Relaxed surfaces of GeSi17C18 (Pm)

Miller indices refer to the conventional cell with roughly a = 5.3 Å, b = 3.1 Å, c = 22.5 Å, beta = 90.0°. A slab's termination, or an adsorbate's site, needn't be the most stable one. Unless it was free, the lattice is the bulk crystal's, which may come from another functional.

A (010) slab (72 C, 4 Ge and 68 Si atoms), relaxed in r2SCAN+rVV10 with the first 72 atoms held:
144
Lattice="5.2967 0 0 -0.001 22.5337 0 0 0 24.6037" pbc="T T F"
Si 2.645 0.007 10.008
C 0.93 0.672 10.008
Si 0.889 2.537 10.008
C 2.65 3.16 10.008
Si 2.649 5.029 10.008
C 4.415 5.641 10.008
Si 4.414 7.519 10.008
C 2.648 8.137 10.008
Si 2.648 10.015 10.008
C 4.413 10.638 10.008
Si 4.414 12.51 10.008
C 0.882 13.125 10.008
Si 0.882 15.003 10.008
C 4.413 15.627 10.008
Si 4.413 17.507 10.008
C 0.888 18.117 10.008
Si 0.891 19.988 10.008
C 2.647 20.645 10.008
C 3.485 0.648 11.537
Si 3.523 2.528 11.537
C 5.294 3.146 11.537
Si 5.295 5.023 11.537
C 1.764 5.64 11.537
Si 1.765 7.518 11.537
C 0 8.139 11.537
Si 0 10.016 11.537
C 1.765 10.638 11.537
Si 1.765 12.511 11.537
C 3.531 13.126 11.537
Si 3.531 15.004 11.537
C 1.766 15.619 11.537
Si 1.766 17.495 11.537
C 3.526 18.129 11.537
Si 3.523 20.006 11.537
C 0.001 20.571 11.537
Ge 0.003 22.525 11.537
Si 2.645 0.007 13.066
C 0.93 0.672 13.066
Si 0.889 2.537 13.066
C 2.65 3.16 13.066
Si 2.649 5.029 13.066
C 4.415 5.641 13.066
Si 4.414 7.519 13.066
C 2.648 8.137 13.066
Si 2.648 10.015 13.066
C 4.413 10.638 13.066
Si 4.414 12.51 13.066
C 0.882 13.125 13.066
Si 0.882 15.003 13.066
C 4.413 15.627 13.066
Si 4.413 17.507 13.066
C 0.888 18.117 13.066
Si 0.891 19.988 13.066
C 2.647 20.645 13.066
C 3.485 0.648 14.595
Si 3.523 2.528 14.595
C 5.294 3.146 14.595
Si 5.295 5.023 14.595
C 1.764 5.64 14.595
Si 1.765 7.518 14.595
C 0 8.139 14.595
Si 0 10.016 14.595
C 1.765 10.638 14.595
Si 1.765 12.511 14.595
C 3.531 13.126 14.595
Si 3.531 15.004 14.595
C 1.766 15.619 14.595
Si 1.766 17.495 14.595
C 3.526 18.129 14.595
Si 3.523 20.006 14.595
C 0.001 20.571 14.595
Ge 0.003 22.525 14.595
C 0.904 0.732 6.818
C 2.647 3.191 6.882
C 2.652 8.211 6.948
C 4.408 10.669 6.889
C 0.888 18.15 6.881
C 4.396 5.709 6.969
C 0.862 13.195 6.968
C 4.418 15.704 6.951
C 2.619 20.718 6.971
Si 1.056 2.448 7.117
Si 2.82 4.922 7.125
Si 4.243 7.44 7.131
Si 4.585 12.403 7.125
Si 0.71 14.927 7.13
Si 1.064 19.885 7.112
Si 2.463 22.46 7.087
Si 2.816 9.936 7.151
Si 4.585 17.429 7.15
Ge 0.003 0.019 8.376
C 3.481 0.668 8.434
Si 3.509 2.543 8.395
C 5.277 3.159 8.442
Si 0.004 5.036 8.426
C 1.754 5.664 8.438
Si 1.766 7.54 8.417
Si 5.284 10.032 8.401
Si 1.769 12.533 8.429
C 3.522 13.152 8.438
Si 3.533 15.028 8.417
Si 1.755 17.514 8.398
Si 3.525 20.033 8.427
C 5.29 20.603 8.431
C 0.011 8.161 8.452
C 1.743 10.666 8.455
C 1.777 15.644 8.451
C 3.506 18.162 8.452
C 2.627 3.184 16.15
C 4.391 10.665 16.149
C 0.863 18.15 16.148
Si 2.659 0.03 16.205
C 0.937 0.684 16.199
Si 0.874 2.547 16.213
Si 2.652 5.047 16.175
C 4.404 5.666 16.165
Si 4.415 7.541 16.187
C 2.658 8.159 16.153
Si 2.635 10.031 16.203
Si 4.417 12.531 16.174
C 0.873 13.15 16.165
Si 0.883 15.025 16.188
C 4.424 15.648 16.152
Si 4.4 17.522 16.201
Si 0.893 20.017 16.186
C 2.642 20.672 16.173
Si 3.687 2.449 17.462
Si 0.166 4.914 17.479
Si 1.592 7.438 17.474
Si 0.168 9.936 17.453
Si 1.937 12.402 17.478
Si 3.358 14.925 17.473
Si 1.928 17.417 17.452
Si 3.694 19.889 17.482
C 1.742 5.706 17.635
C 3.512 13.194 17.634
Ge 5.171 22.46 17.608
C 3.486 0.726 17.698
C 5.283 3.181 17.721
C 0.002 8.212 17.657
C 1.76 10.669 17.715
C 1.765 15.693 17.659
C 3.517 18.154 17.708
C 5.287 20.635 17.668

A (010) slab (108 C, 6 Ge and 102 Si atoms), relaxed in r2SCAN+rVV10 with the first 72 atoms held:
216
Lattice="5.2967 0 0 -0.001 22.5337 0 0 0 30.7201" pbc="T T F"
Si 2.645 0.007 13.066
C 0.93 0.672 13.066
Si 0.889 2.537 13.066
C 2.65 3.16 13.066
Si 2.649 5.029 13.066
C 4.415 5.641 13.066
Si 4.414 7.519 13.066
C 2.648 8.137 13.066
Si 2.648 10.015 13.066
C 4.413 10.638 13.066
Si 4.414 12.51 13.066
C 0.882 13.125 13.066
Si 0.882 15.003 13.066
C 4.413 15.627 13.066
Si 4.413 17.507 13.066
C 0.888 18.117 13.066
Si 0.891 19.988 13.066
C 2.647 20.645 13.066
C 3.485 0.648 14.595
Si 3.523 2.528 14.595
C 5.294 3.146 14.595
Si 5.295 5.023 14.595
C 1.764 5.64 14.595
Si 1.765 7.518 14.595
C 0 8.139 14.595
Si 0 10.016 14.595
C 1.765 10.638 14.595
Si 1.765 12.511 14.595
C 3.531 13.126 14.595
Si 3.531 15.004 14.595
C 1.766 15.619 14.595
Si 1.766 17.495 14.595
C 3.526 18.129 14.595
Si 3.523 20.006 14.595
C 0.001 20.571 14.595
Ge 0.003 22.525 14.595
Si 2.645 0.007 16.125
C 0.93 0.672 16.125
Si 0.889 2.537 16.125
C 2.65 3.16 16.125
Si 2.649 5.029 16.125
C 4.415 5.641 16.125
Si 4.414 7.519 16.125
C 2.648 8.137 16.125
Si 2.648 10.015 16.125
C 4.413 10.638 16.125
Si 4.414 12.51 16.125
C 0.882 13.125 16.125
Si 0.882 15.003 16.125
C 4.413 15.627 16.125
Si 4.413 17.507 16.125
C 0.888 18.117 16.125
Si 0.891 19.988 16.125
C 2.647 20.645 16.125
C 3.485 0.648 17.654
Si 3.523 2.528 17.654
C 5.294 3.146 17.654
Si 5.295 5.023 17.654
C 1.764 5.64 17.654
Si 1.765 7.518 17.654
C 0 8.139 17.654
Si 0 10.016 17.654
C 1.765 10.638 17.654
Si 1.765 12.511 17.654
C 3.531 13.126 17.654
Si 3.531 15.004 17.654
C 1.766 15.619 17.654
Si 1.766 17.495 17.654
C 3.526 18.129 17.654
Si 3.523 20.006 17.654
C 0.001 20.571 17.654
Ge 0.003 22.525 17.654
C 0.902 0.732 6.761
C 2.648 3.192 6.841
C 0.891 18.139 6.846
C 4.403 5.709 6.941
C 2.652 8.209 6.926
C 4.412 10.665 6.864
C 0.868 13.19 6.946
C 4.417 15.696 6.928
C 2.619 20.712 6.935
Si 2.457 22.455 7.041
Si 1.059 2.447 7.075
Si 2.826 4.921 7.095
Si 4.243 7.438 7.11
Si 2.819 9.933 7.131
Si 4.59 12.398 7.104
Si 0.709 14.921 7.109
Si 4.588 17.422 7.124
Si 1.068 19.874 7.075
Ge 5.289 0.012 8.311
Si 3.514 2.539 8.348
C 3.476 0.665 8.385
C 5.281 3.157 8.402
Si 0.014 5.033 8.394
C 1.764 5.66 8.413
Si 1.764 7.536 8.392
C 0.01 8.157 8.432
Si 5.289 10.027 8.373
C 1.747 10.664 8.435
Si 1.777 12.53 8.407
C 3.529 13.148 8.419
Si 3.529 15.023 8.394
C 1.774 15.64 8.431
Si 1.759 17.508 8.364
C 3.508 18.159 8.424
Si 3.53 20.029 8.391
C 5.294 20.598 8.39
C 0.909 0.665 9.927
Si 2.64 0.007 9.962
Si 0.888 2.532 9.97
C 2.659 3.151 9.956
Si 2.662 5.022 9.985
C 4.434 5.633 9.978
Si 4.412 7.515 9.991
C 2.637 8.133 9.981
Si 2.647 10.015 9.993
C 4.42 10.633 9.971
Si 4.425 12.508 9.991
C 0.897 13.127 9.985
Si 0.877 15.006 9.992
C 4.4 15.629 9.981
Si 4.411 17.512 9.987
C 0.894 18.12 9.961
Si 0.899 19.995 9.974
C 2.664 20.647 9.973
Ge 0.008 0.001 11.497
C 3.474 0.648 11.509
Si 3.516 2.53 11.508
C 5.295 3.14 11.515
Si -0.001 5.021 11.52
C 1.77 5.637 11.518
Si 1.768 7.52 11.52
C 5.294 8.138 11.524
Si 5.291 10.019 11.517
C 1.764 10.639 11.526
Si 1.765 12.515 11.524
C 3.535 13.128 11.521
Si 3.533 15.01 11.52
C 1.762 15.625 11.524
Si 1.759 17.504 11.512
C 3.525 18.135 11.523
Si 3.523 20.015 11.518
C 0.008 20.575 11.513
Si 2.652 0.011 19.216
C 0.925 0.668 19.22
Si 0.881 2.537 19.213
C 2.65 3.157 19.201
Si 2.649 5.028 19.199
C 4.42 5.637 19.202
Si 4.417 7.52 19.2
C 2.645 8.138 19.196
Si 2.642 10.018 19.203
C 4.412 10.639 19.194
Si 4.414 12.514 19.196
C 0.886 13.127 19.199
Si 0.884 15.009 19.2
C 4.41 15.631 19.195
Si 4.406 17.515 19.206
C 0.886 18.124 19.197
Si 0.89 19.998 19.207
C 2.656 20.647 19.208
Si 3.52 2.526 20.743
Si 0.01 5.015 20.736
C 1.78 5.637 20.738
Si 1.759 7.517 20.728
C 5.283 8.136 20.739
Si 5.295 10.016 20.726
C 1.772 10.633 20.749
Si 1.777 12.508 20.729
C 3.547 13.126 20.733
Si 3.526 15.006 20.727
C 1.752 15.621 20.74
Si 1.762 17.501 20.732
Si 3.537 20.008 20.745
C 3.469 0.645 20.771
C 0.005 3.134 20.767
C 3.532 18.129 20.754
C 0.021 20.575 20.76
Ge 0.004 22.531 20.781
C 2.631 3.184 22.302
Si 2.66 5.046 22.32
C 4.411 5.664 22.305
Si 4.411 7.538 22.328
C 2.655 8.156 22.289
Si 2.64 10.026 22.347
C 4.394 10.663 22.284
Si 4.426 12.529 22.311
C 0.881 13.146 22.301
Si 0.88 15.02 22.328
C 4.421 15.643 22.289
Si 4.404 17.515 22.35
C 0.866 18.147 22.294
Si 0.903 20.013 22.345
C 2.651 20.669 22.331
Si 2.658 0.025 22.376
C 0.939 0.683 22.377
Si 0.881 2.545 22.38
Si 3.692 2.45 23.616
Si 0.171 4.917 23.625
Si 1.59 7.438 23.612
Si 0.17 9.935 23.589
Si 1.943 12.398 23.616
Si 3.357 14.919 23.61
Si 1.932 17.409 23.595
Si 3.701 19.879 23.636
C 1.748 5.708 23.778
C 0 8.211 23.795
C 3.519 13.188 23.772
C 1.765 15.685 23.8
C 5.293 20.629 23.826
Ge 5.17 22.455 23.779
C 3.488 0.727 23.864
C 5.285 3.186 23.88
C 1.763 10.665 23.857
C 3.521 18.144 23.858
